Relaxed structures from a DFT study of the reaction Si-H* + SiMe3(NMe2) → Si-SiMe3* + HNMe2 (ligand exchange on a hydrogen-ended surface) on Si0.5Ge0.5(100)-(2×1), with one H on each dimer atom

They can include metastable forms and reference structures, such as a clean host or a free molecule. Learned potentials proposed many of the starting structures, and made any amorphous part.

A slab (C5Ge28H39NSi29), relaxed in r2SCAN+rVV10 with the first 32 atoms held:
102
Lattice="11.0667 0 0 0 11.0667 0 0 0 27.5" pbc="T T F"
H 3.598 0.842 6.015
H 9.121 0.841 6.005
H 4.704 1.916 6.021
H 10.257 1.954 6.036
H 0.807 3.582 6.037
H 6.372 3.599 6.016
H 1.93 4.685 6.029
H 7.483 4.721 6.046
H 9.133 6.326 6.044
H 3.584 6.371 6
H 4.724 7.489 6.036
H 10.237 7.505 6.044
H 0.831 9.102 6.049
H 6.342 9.119 6.042
H 1.928 10.234 6.016
H 7.467 10.225 6.018
Ge 2.767 0 6.959
Ge 8.3 0 6.959
Si 0 2.767 6.959
Ge 5.533 2.767 6.959
Ge 2.767 5.533 6.959
Si 8.3 5.533 6.959
Si 0 8.3 6.959
Si 5.533 8.3 6.959
Si 1.383 1.383 8.343
Ge 6.917 1.383 8.343
Si 4.15 4.15 8.343
Ge 9.683 4.15 8.343
Si 1.383 6.917 8.343
Si 6.917 6.917 8.343
Ge 4.15 9.683 8.343
Ge 9.683 9.683 8.343
Si 2.725 2.807 9.675
Si 0.051 5.512 9.701
Ge 5.533 5.534 9.722
Ge 2.753 8.28 9.742
Si 8.258 8.303 9.688
Si 5.55 11.047 9.713
Ge 11.064 0.046 9.762
Ge 8.333 2.739 9.785
Ge 4.121 1.383 10.984
Ge 9.665 6.898 10.983
Si 1.366 4.128 11.134
Si 6.935 4.161 11.058
Si 1.395 9.702 11.058
Si 9.714 1.398 11.231
Ge 4.161 6.922 11.221
Ge 6.905 9.668 11.17
Ge 5.54 2.771 12.364
Si 8.281 5.541 12.354
Ge 11.051 8.32 12.36
Si 2.771 11.059 12.355
Si 0.036 2.765 12.58
Ge 2.727 5.494 12.613
Si 5.536 8.309 12.641
Ge 8.339 11.058 12.639
Si 1.458 1.289 13.818
Si 6.99 6.839 13.836
Si 4.08 9.778 13.841
Ge 6.827 1.435 13.943
Ge 4.227 4.078 13.936
Ge 9.633 4.239 13.853
Ge 1.285 6.987 13.93
Si 9.782 9.606 13.907
Si 4.988 0.459 15.119
Ge 3.257 2.186 15.139
Si 6.061 5.082 15.104
Si 10.522 6.051 15.139
Ge 8.795 7.781 15.116
Ge 2.259 8.882 15.123
Si 0.506 10.596 15.062
Ge 7.772 3.331 15.157
H 5.328 0.047 16.513
H 5.717 5.494 16.498
H 10.859 5.652 16.538
H 8.35 8.143 16.54
H 0.143 11.001 16.451
H 2.84 2.549 16.573
H 8.173 3.008 16.606
H 2.655 8.543 16.571
H 8.648 10.971 16.834
H 0.277 2.278 17.304
H 10.846 8.75 17.815
H 1.989 0.524 17.901
C 8.357 11.006 17.888
H 7.576 10.257 18.042
H 7.903 0.916 18.075
H 9.816 2.277 18.195
C 10.88 2.055 18.279
N 0.028 0.676 18.654
C 1.426 0.361 18.833
C 10.408 8.905 18.805
H 9.573 8.207 18.91
H 0.247 2.751 19.012
Si 9.799 10.66 19.032
H 1.56 10.385 19.119
H 1.892 0.99 19.606
H 0.089 8.624 19.55
C 9.19 10.862 20.793
H 8.834 0.814 20.968
H 8.364 10.181 21.015
H 9.988 10.664 21.513

A slab (C5Ge28H39NSi29), relaxed in r2SCAN+rVV10 with the first 32 atoms held:
102
Lattice="11.0667 0 0 0 11.0667 0 0 0 27.5" pbc="T T F"
H 3.598 0.842 6.015
H 9.121 0.841 6.005
H 4.704 1.916 6.021
H 10.257 1.954 6.036
H 0.807 3.582 6.037
H 6.372 3.599 6.016
H 1.93 4.685 6.029
H 7.483 4.721 6.046
H 9.133 6.326 6.044
H 3.584 6.371 6
H 4.724 7.489 6.036
H 10.237 7.505 6.044
H 0.831 9.102 6.049
H 6.342 9.119 6.042
H 1.928 10.234 6.016
H 7.467 10.225 6.018
Ge 2.767 0 6.959
Ge 8.3 0 6.959
Si 0 2.767 6.959
Ge 5.533 2.767 6.959
Ge 2.767 5.533 6.959
Si 8.3 5.533 6.959
Si 0 8.3 6.959
Si 5.533 8.3 6.959
Si 1.383 1.383 8.343
Ge 6.917 1.383 8.343
Si 4.15 4.15 8.343
Ge 9.683 4.15 8.343
Si 1.383 6.917 8.343
Si 6.917 6.917 8.343
Ge 4.15 9.683 8.343
Ge 9.683 9.683 8.343
Si 2.725 2.807 9.674
Si 0.051 5.512 9.703
Ge 5.531 5.535 9.72
Ge 2.753 8.278 9.742
Si 8.258 8.303 9.687
Si 5.55 11.047 9.715
Ge -0.001 0.044 9.76
Ge 8.332 2.741 9.787
Ge 4.118 1.384 10.984
Ge 9.665 6.9 10.983
Si 1.37 4.128 11.135
Si 6.931 4.165 11.057
Si 1.396 9.701 11.058
Si 9.716 1.397 11.228
Ge 4.162 6.92 11.223
Ge 6.906 9.664 11.169
Ge 5.533 2.778 12.363
Si 8.279 5.545 12.351
Ge 11.052 8.322 12.363
Si 2.771 11.056 12.357
Si 0.04 2.762 12.577
Ge 2.729 5.493 12.619
Si 5.538 8.306 12.642
Ge 8.342 11.055 12.633
Si 1.46 1.286 13.822
Ge 9.634 4.237 13.838
Si 6.993 6.84 13.843
Si 4.083 9.775 13.84
Ge 6.829 1.435 13.922
Ge 1.284 6.986 13.932
Si 9.781 9.606 13.913
Ge 4.225 4.077 13.952
Si 4.999 0.459 15.107
Ge 3.261 2.175 15.146
Ge 7.787 3.314 15.146
Si 6.081 5.065 15.101
Si 10.517 6.045 15.13
Ge 8.799 7.781 15.124
Ge 2.266 8.878 15.122
Si 0.51 10.59 15.071
H 5.362 0.064 16.499
H 5.767 5.466 16.502
H 10.828 5.624 16.526
H 0.166 11.001 16.465
H 2.838 2.505 16.586
H 8.192 2.979 16.592
H 2.501 5.91 16.576
H 8.377 8.148 16.555
H 2.678 8.539 16.559
H 5.299 7.758 17.073
H 3.688 5.037 17.558
C 2.718 5.535 17.591
H 1.961 4.773 17.819
H 1.001 7.607 17.845
H 4.655 9.209 17.838
C 5.162 8.261 18.035
H 6.156 8.492 18.429
N 2.708 6.584 18.584
C 1.398 7.164 18.772
H 5.598 5.166 18.903
H 0.677 6.401 19.095
Si 4.183 7.206 19.242
H 1.423 7.946 19.529
C 5.269 5.769 19.753
H 6.17 6.141 20.246
H 4.75 5.107 20.45
H 3.215 9.156 20.465
C 3.768 8.254 20.732
H 4.693 8.577 21.216
H 3.182 7.702 21.47

A slab (C5Ge28H39NSi29), relaxed in r2SCAN+rVV10 with the first 32 atoms held:
102
Lattice="11.0667 0 0 0 11.0667 0 0 0 27.5" pbc="T T F"
H 3.598 0.842 6.015
H 9.121 0.841 6.006
H 4.704 1.916 6.021
H 10.257 1.954 6.036
H 0.807 3.582 6.037
H 6.372 3.599 6.017
H 1.93 4.685 6.029
H 7.483 4.721 6.046
H 9.133 6.326 6.044
H 3.584 6.371 6
H 4.724 7.488 6.036
H 10.237 7.505 6.044
H 0.831 9.102 6.049
H 6.342 9.119 6.042
H 1.928 10.234 6.017
H 7.467 10.225 6.018
Ge 2.767 0 6.959
Ge 8.3 0 6.959
Si 0 2.767 6.959
Ge 5.533 2.767 6.959
Ge 2.767 5.533 6.959
Si 8.3 5.533 6.959
Si 0 8.3 6.959
Si 5.533 8.3 6.959
Si 1.383 1.383 8.343
Ge 6.917 1.383 8.343
Si 4.15 4.15 8.343
Ge 9.683 4.15 8.343
Si 1.383 6.917 8.343
Si 6.917 6.917 8.343
Ge 4.15 9.683 8.343
Ge 9.683 9.683 8.343
Si 2.725 2.807 9.675
Si 0.051 5.512 9.701
Ge 5.533 5.534 9.722
Ge 2.754 8.277 9.741
Si 8.259 8.303 9.689
Si 5.55 11.046 9.713
Ge 11.064 0.045 9.762
Ge 8.332 2.741 9.787
Ge 4.119 1.382 10.983
Ge 9.668 6.9 10.984
Si 1.366 4.129 11.135
Si 6.933 4.163 11.062
Si 1.396 9.699 11.055
Si 9.713 1.4 11.23
Ge 4.161 6.92 11.223
Ge 6.906 9.667 11.169
Ge 5.534 2.771 12.363
Si 8.283 5.545 12.354
Ge 11.056 8.321 12.364
Si 2.77 11.054 12.353
Si 0.035 2.767 12.579
Ge 2.727 5.492 12.617
Si 5.537 8.307 12.64
Ge 8.338 11.06 12.636
Si 1.459 1.288 13.814
Si 6.991 6.84 13.836
Si 4.083 9.777 13.84
Ge 6.827 1.438 13.937
Ge 4.227 4.076 13.942
Ge 9.631 4.24 13.854
Ge 1.285 6.984 13.936
Si 9.782 9.609 13.907
Si 4.991 0.459 15.116
Ge 3.253 2.179 15.139
Si 6.063 5.084 15.102
Si 10.519 6.052 15.141
Ge 8.796 7.787 15.116
Ge 2.263 8.881 15.122
Si 0.508 10.596 15.065
Ge 7.771 3.331 15.159
H 5.338 0.045 16.509
H 5.702 5.497 16.491
H 10.848 5.656 16.541
H 8.372 8.167 16.545
H 0.165 11.009 16.459
H 2.805 2.511 16.569
H 8.177 2.993 16.604
H 2.655 8.557 16.572
H 3.142 5.435 16.808
H 5.794 7.844 17.436
H 5.33 3.204 17.812
C 2.814 5.433 17.852
H 2.044 4.663 17.956
H 7.503 6.128 18.006
H 2.334 6.394 18.052
H 4.231 7.778 18.259
C 5.295 7.573 18.38
N 5.519 6.182 18.703
C 4.863 3.337 18.792
H 4.034 2.629 18.861
C 6.917 5.88 18.905
Si 4.226 5.08 19.032
H 7.062 4.819 19.108
H 5.683 8.245 19.159
H 5.593 3.053 19.553
H 7.348 6.451 19.74
C 3.566 5.244 20.778
H 2.739 4.553 20.961
H 3.195 6.256 20.963
H 4.343 5.038 21.517

A slab (C3Ge28H32Si29), relaxed in r2SCAN+rVV10 with the first 32 atoms held:
92
Lattice="11.0667 0 0 0 11.0667 0 0 0 27.5" pbc="T T F"
H 3.598 0.842 6.015
H 9.121 0.841 6.005
H 4.704 1.916 6.021
H 10.257 1.954 6.036
H 0.807 3.582 6.037
H 6.372 3.599 6.017
H 1.93 4.685 6.029
H 7.483 4.721 6.046
H 9.133 6.326 6.044
H 3.584 6.371 6
H 4.724 7.489 6.036
H 10.237 7.505 6.044
H 0.831 9.102 6.049
H 6.342 9.119 6.042
H 1.928 10.234 6.017
H 7.467 10.225 6.018
Ge 2.767 0 6.959
Ge 8.3 0 6.959
Si 0 2.767 6.959
Ge 5.533 2.767 6.959
Ge 2.767 5.533 6.959
Si 8.3 5.533 6.959
Si 0 8.3 6.959
Si 5.533 8.3 6.959
Si 1.383 1.383 8.343
Ge 6.917 1.383 8.343
Si 4.15 4.15 8.343
Ge 9.683 4.15 8.343
Si 1.383 6.917 8.343
Si 6.917 6.917 8.343
Ge 4.15 9.683 8.343
Ge 9.683 9.683 8.343
Si 2.724 2.807 9.676
Si 0.049 5.513 9.703
Ge 5.534 5.533 9.721
Ge 2.758 8.275 9.739
Si 8.258 8.304 9.69
Si 5.55 11.046 9.714
Ge 11.064 0.046 9.759
Ge 8.331 2.743 9.786
Ge 4.119 1.383 10.984
Ge 9.662 6.897 10.988
Si 1.399 9.7 11.047
Si 1.365 4.13 11.136
Si 6.933 4.165 11.062
Si 9.713 1.4 11.226
Ge 4.166 6.918 11.222
Ge 6.904 9.667 11.173
Si 2.769 11.053 12.349
Ge 5.536 2.774 12.363
Si 8.274 5.546 12.365
Ge 11.057 8.324 12.352
Ge 8.337 -0.001 12.635
Si 0.029 2.768 12.579
Ge 2.734 5.489 12.615
Si 5.54 8.301 12.648
Si 1.456 1.288 13.806
Si 4.081 9.773 13.836
Ge 6.83 1.448 13.938
Ge 4.242 4.083 13.945
Ge 9.622 4.237 13.859
Si 6.98 6.826 13.861
Ge 1.29 6.988 13.919
Si 9.783 9.61 13.894
Si 4.994 0.457 15.103
Ge 3.258 2.174 15.124
Si 10.531 6.05 15.125
Ge 8.812 7.784 15.103
Ge 2.253 8.888 15.117
Si 0.502 10.6 15.058
Ge 7.754 3.347 15.178
Si 6.031 5.11 15.186
H 5.336 0.049 16.499
H 10.871 5.664 16.528
H 8.454 8.176 16.543
H 0.157 11.01 16.452
H 2.813 2.462 16.566
H 8.188 2.974 16.607
H 2.889 5.948 16.57
H 5.235 8.247 16.597
H 2.631 8.563 16.571
Si 5.271 5.85 17.308
C 3.428 5.521 17.42
H 3.206 4.454 17.452
C 5.555 7.695 17.484
H 6.606 7.929 17.659
H 3.026 5.98 18.329
H 4.977 8.074 18.332
H 6.004 3.851 18.595
H 7.247 5.102 18.622
C 6.17 4.928 18.668
H 5.816 5.258 19.649

A slab (C3Ge28H32Si29), relaxed in r2SCAN+rVV10 with the first 32 atoms held:
92
Lattice="11.0667 0 0 0 11.0667 0 0 0 27.5" pbc="T T F"
H 3.598 0.842 6.015
H 9.121 0.841 6.005
H 4.704 1.916 6.021
H 10.257 1.954 6.036
H 0.807 3.582 6.037
H 6.372 3.599 6.017
H 1.93 4.685 6.029
H 7.483 4.721 6.046
H 9.133 6.326 6.044
H 3.584 6.371 6
H 4.724 7.489 6.036
H 10.237 7.505 6.044
H 0.831 9.102 6.049
H 6.342 9.119 6.042
H 1.928 10.234 6.017
H 7.467 10.225 6.018
Ge 2.767 0 6.959
Ge 8.3 0 6.959
Si 0 2.767 6.959
Ge 5.533 2.767 6.959
Ge 2.767 5.533 6.959
Si 8.3 5.533 6.959
Si 0 8.3 6.959
Si 5.533 8.3 6.959
Si 1.383 1.383 8.343
Ge 6.917 1.383 8.343
Si 4.15 4.15 8.343
Ge 9.683 4.15 8.343
Si 1.383 6.917 8.343
Si 6.917 6.917 8.343
Ge 4.15 9.683 8.343
Ge 9.683 9.683 8.343
Si 2.724 2.809 9.674
Si 0.048 5.515 9.704
Ge 5.534 5.533 9.722
Ge 2.757 8.276 9.74
Si 8.258 8.302 9.69
Si 5.551 11.043 9.713
Ge 11.064 0.046 9.759
Ge 8.332 2.744 9.786
Ge 4.118 1.382 10.977
Ge 9.66 6.897 10.993
Si 1.397 9.699 11.049
Si 1.369 4.133 11.136
Si 6.934 4.166 11.063
Si 9.715 1.401 11.226
Ge 4.163 6.917 11.224
Ge 6.903 9.661 11.172
Si 2.768 11.057 12.345
Ge 5.537 2.767 12.356
Si 8.268 5.549 12.372
Ge 11.059 8.322 12.358
Si 0.034 2.773 12.575
Ge 2.734 5.49 12.624
Ge 8.339 11.061 12.627
Si 5.539 8.297 12.65
Si 1.457 1.293 13.805
Si 4.081 9.779 13.827
Ge 6.833 1.44 13.928
Ge 4.248 4.075 13.939
Ge 9.63 4.243 13.854
Si 6.972 6.825 13.878
Ge 1.292 6.991 13.935
Si 9.78 9.61 13.894
Si 4.999 0.454 15.099
Ge 3.264 2.17 15.123
Si 10.525 6.056 15.136
Ge 8.803 7.792 15.113
Ge 2.254 8.908 15.113
Si 0.496 10.609 15.053
Ge 7.771 3.332 15.157
Si 6.041 5.08 15.188
H 0.152 11.02 16.447
H 5.344 0.039 16.492
H 10.862 5.661 16.536
H 8.425 8.199 16.544
H 2.826 2.469 16.567
H 8.213 2.952 16.582
H 3.059 6.391 16.612
H 2.649 8.619 16.571
H 2.947 4.689 17.065
C 3.401 5.645 17.331
Si 5.271 5.529 17.381
H 5.757 7.974 17.387
C 5.977 7.131 18.047
H 5.367 3.149 18.105
H 7.06 7.076 18.168
H 3.02 5.936 18.315
C 5.766 4.095 18.481
H 6.85 3.994 18.553
H 5.538 7.348 19.025
H 5.372 4.245 19.491

A slab (C3Ge28H32Si29), relaxed in r2SCAN+rVV10 with the first 32 atoms held:
92
Lattice="11.0667 0 0 0 11.0667 0 0 0 27.5" pbc="T T F"
H 3.598 0.842 6.015
H 9.121 0.841 6.005
H 4.704 1.916 6.021
H 10.257 1.954 6.036
H 0.807 3.582 6.037
H 6.372 3.599 6.017
H 1.93 4.685 6.029
H 7.483 4.721 6.046
H 9.133 6.326 6.044
H 3.584 6.371 6
H 4.724 7.489 6.036
H 10.237 7.505 6.044
H 0.831 9.102 6.049
H 6.342 9.119 6.042
H 1.928 10.234 6.017
H 7.467 10.225 6.018
Ge 2.767 0 6.959
Ge 8.3 0 6.959
Si 0 2.767 6.959
Ge 5.533 2.767 6.959
Ge 2.767 5.533 6.959
Si 8.3 5.533 6.959
Si 0 8.3 6.959
Si 5.533 8.3 6.959
Si 1.383 1.383 8.343
Ge 6.917 1.383 8.343
Si 4.15 4.15 8.343
Ge 9.683 4.15 8.343
Si 1.383 6.917 8.343
Si 6.917 6.917 8.343
Ge 4.15 9.683 8.343
Ge 9.683 9.683 8.343
Si 2.725 2.806 9.675
Si 0.053 5.512 9.701
Ge 5.533 5.534 9.722
Ge 2.755 8.276 9.741
Si 8.257 8.303 9.687
Si 5.548 11.048 9.715
Ge 11.064 0.046 9.76
Ge 8.33 2.742 9.786
Ge 4.119 1.386 10.989
Ge 9.665 6.898 10.979
Si 1.371 4.129 11.135
Si 6.932 4.163 11.062
Si 1.398 9.701 11.053
Si 9.713 1.399 11.227
Ge 4.164 6.92 11.224
Ge 6.901 9.664 11.17
Ge 5.529 2.783 12.373
Si 8.285 5.542 12.352
Ge 11.05 8.325 12.352
Si 2.771 11.053 12.356
Si 0.036 2.766 12.574
Ge 2.736 5.49 12.62
Si 5.539 8.301 12.65
Ge 8.333 11.061 12.629
Si 1.459 1.291 13.811
Ge 9.631 4.235 13.847
Si 6.991 6.819 13.841
Si 4.079 9.772 13.849
Ge 6.824 1.439 13.93
Ge 1.282 6.986 13.916
Si 9.776 9.61 13.898
Ge 4.241 4.093 13.97
Si 4.99 0.461 15.114
Ge 3.252 2.182 15.141
Si 10.524 6.049 15.125
Ge 8.802 7.782 15.105
Ge 2.241 8.884 15.113
Si 0.496 10.602 15.056
Ge 7.77 3.327 15.152
Si 6.067 5.1 15.178
H 5.661 8.205 16.409
H 5.341 0.055 16.507
H 10.865 5.658 16.526
H 8.4 8.158 16.541
H 0.153 11.009 16.451
H 2.802 2.493 16.577
H 8.211 2.951 16.578
H 2.585 8.548 16.572
Si 5.682 5.874 17.38
C 5.455 7.746 17.378
H 3.273 5.251 17.456
H 4.431 8.008 17.651
H 8.098 5.828 17.997
H 4.27 3.967 18.141
C 4.149 5.05 18.076
H 6.127 8.208 18.105
C 7.174 5.433 18.427
H 7.29 4.353 18.533
H 3.941 5.428 19.082
H 7.062 5.864 19.426

A slab (C3Ge28H32Si29), relaxed in r2SCAN+rVV10 with the first 32 atoms held:
92
Lattice="11.0667 0 0 0 11.0667 0 0 0 27.5" pbc="T T F"
H 3.598 0.842 6.015
H 9.121 0.841 6.006
H 4.704 1.916 6.021
H 10.257 1.954 6.036
H 0.807 3.582 6.037
H 6.372 3.599 6.017
H 1.93 4.685 6.029
H 7.483 4.721 6.046
H 9.133 6.326 6.044
H 3.584 6.371 6
H 4.724 7.488 6.036
H 10.237 7.505 6.044
H 0.831 9.102 6.049
H 6.342 9.119 6.042
H 1.928 10.234 6.017
H 7.467 10.225 6.018
Ge 2.767 0 6.959
Ge 8.3 0 6.959
Si 0 2.767 6.959
Ge 5.533 2.767 6.959
Ge 2.767 5.533 6.959
Si 8.3 5.533 6.959
Si 0 8.3 6.959
Si 5.533 8.3 6.959
Si 1.383 1.383 8.343
Ge 6.917 1.383 8.343
Si 4.15 4.15 8.343
Ge 9.683 4.15 8.343
Si 1.383 6.917 8.343
Si 6.917 6.917 8.343
Ge 4.15 9.683 8.343
Ge 9.683 9.683 8.343
Si 2.723 2.807 9.676
Si 0.049 5.513 9.703
Ge 5.534 5.533 9.721
Ge 2.758 8.275 9.739
Si 8.257 8.304 9.691
Si 5.55 11.046 9.714
Ge 11.064 0.046 9.759
Ge 8.331 2.743 9.786
Ge 4.119 1.383 10.984
Ge 9.662 6.897 10.988
Si 1.399 9.7 11.047
Si 1.365 4.13 11.136
Si 6.933 4.164 11.062
Si 9.713 1.4 11.227
Ge 4.166 6.918 11.223
Ge 6.903 9.667 11.174
Si 2.769 11.053 12.349
Ge 5.535 2.774 12.364
Si 8.274 5.546 12.365
Ge 11.057 8.325 12.352
Ge 8.337 0 12.635
Si 0.029 2.768 12.579
Ge 2.734 5.489 12.615
Si 5.54 8.301 12.648
Si 1.456 1.288 13.805
Si 4.08 9.774 13.836
Ge 6.83 1.449 13.939
Ge 4.242 4.084 13.946
Ge 9.622 4.237 13.859
Si 6.98 6.826 13.86
Ge 1.29 6.988 13.919
Si 9.783 9.611 13.894
Si 4.994 0.457 15.103
Ge 3.258 2.173 15.123
Si 10.531 6.051 15.125
Ge 8.812 7.784 15.102
Ge 2.252 8.889 15.116
Si 0.502 10.6 15.056
Ge 7.753 3.348 15.178
Si 6.031 5.11 15.185
H 5.335 0.049 16.499
H 10.871 5.664 16.527
H 8.454 8.176 16.543
H 0.157 11.011 16.451
H 2.811 2.461 16.566
H 8.187 2.978 16.609
H 2.889 5.958 16.581
H 5.234 8.248 16.584
H 2.631 8.563 16.571
Si 5.273 5.855 17.307
H 3.212 4.452 17.442
C 3.432 5.52 17.422
C 5.553 7.701 17.475
H 6.603 7.939 17.652
H 3.034 5.966 18.339
H 4.971 8.083 18.32
H 6.011 3.861 18.602
H 7.256 5.11 18.613
C 6.179 4.938 18.667
H 5.832 5.275 19.648

A slab (C3Ge28H32Si29), relaxed in r2SCAN+rVV10 with the first 32 atoms held:
92
Lattice="11.0667 0 0 0 11.0667 0 0 0 27.5" pbc="T T F"
H 3.598 0.842 6.015
H 9.121 0.841 6.005
H 4.704 1.916 6.021
H 10.257 1.954 6.036
H 0.807 3.582 6.037
H 6.372 3.599 6.017
H 1.93 4.685 6.029
H 7.483 4.721 6.046
H 9.133 6.326 6.044
H 3.584 6.371 6
H 4.724 7.489 6.036
H 10.237 7.505 6.044
H 0.831 9.102 6.049
H 6.342 9.119 6.042
H 1.928 10.234 6.017
H 7.467 10.225 6.018
Ge 2.767 0 6.959
Ge 8.3 0 6.959
Si 0 2.767 6.959
Ge 5.533 2.767 6.959
Ge 2.767 5.533 6.959
Si 8.3 5.533 6.959
Si 0 8.3 6.959
Si 5.533 8.3 6.959
Si 1.383 1.383 8.343
Ge 6.917 1.383 8.343
Si 4.15 4.15 8.343
Ge 9.683 4.15 8.343
Si 1.383 6.917 8.343
Si 6.917 6.917 8.343
Ge 4.15 9.683 8.343
Ge 9.683 9.683 8.343
Si 2.721 2.809 9.673
Si 0.05 5.513 9.704
Ge 5.531 5.534 9.72
Ge 2.753 8.279 9.743
Si 8.26 8.301 9.688
Si 5.55 11.046 9.713
Ge -0.001 0.045 9.761
Ge 8.335 2.74 9.787
Ge 4.114 1.384 10.978
Ge 9.667 6.9 10.99
Si 1.364 4.127 11.138
Si 6.935 4.165 11.055
Si 1.395 9.701 11.06
Si 9.721 1.4 11.232
Ge 4.16 6.917 11.222
Ge 6.909 9.666 11.166
Ge 5.535 2.775 12.35
Si 8.278 5.543 12.357
Ge 11.057 8.319 12.37
Si 2.767 11.062 12.354
Si 0.035 2.768 12.592
Ge 2.72 5.494 12.619
Si 5.54 8.303 12.633
Ge 8.349 11.055 12.63
Si 1.464 1.29 13.833
Si 6.993 6.842 13.841
Si 4.083 9.771 13.821
Ge 6.831 1.435 13.91
Ge 4.226 4.075 13.933
Ge 9.634 4.255 13.86
Ge 1.269 6.971 13.948
Si 9.785 9.606 13.915
Si 5.013 0.441 15.09
Ge 3.291 2.165 15.136
Ge 7.758 3.326 15.137
Si 6.057 5.082 15.099
Ge 8.807 7.776 15.122
Ge 2.273 8.874 15.113
Si 0.516 10.589 15.074
Si 10.529 6.029 15.209
H 5.365 0.032 16.482
H 5.714 5.483 16.497
H 8.35 8.175 16.536
H 0.175 10.994 16.472
H 2.922 2.498 16.59
H 8.099 2.97 16.595
H 0.722 3.06 16.55
H 2.705 8.574 16.557
H 10.177 2.929 17.252
H 2.378 5.767 17.321
C 0.085 3.404 17.367
Si 11.004 5.272 17.399
C 1.552 6.015 17.992
H 1.495 7.102 18.063
H 8.641 5.395 18.172
H 0.528 3.047 18.302
C 9.6 5.774 18.534
H 9.519 6.859 18.619
H 1.797 5.624 18.984
H 9.762 5.367 19.537
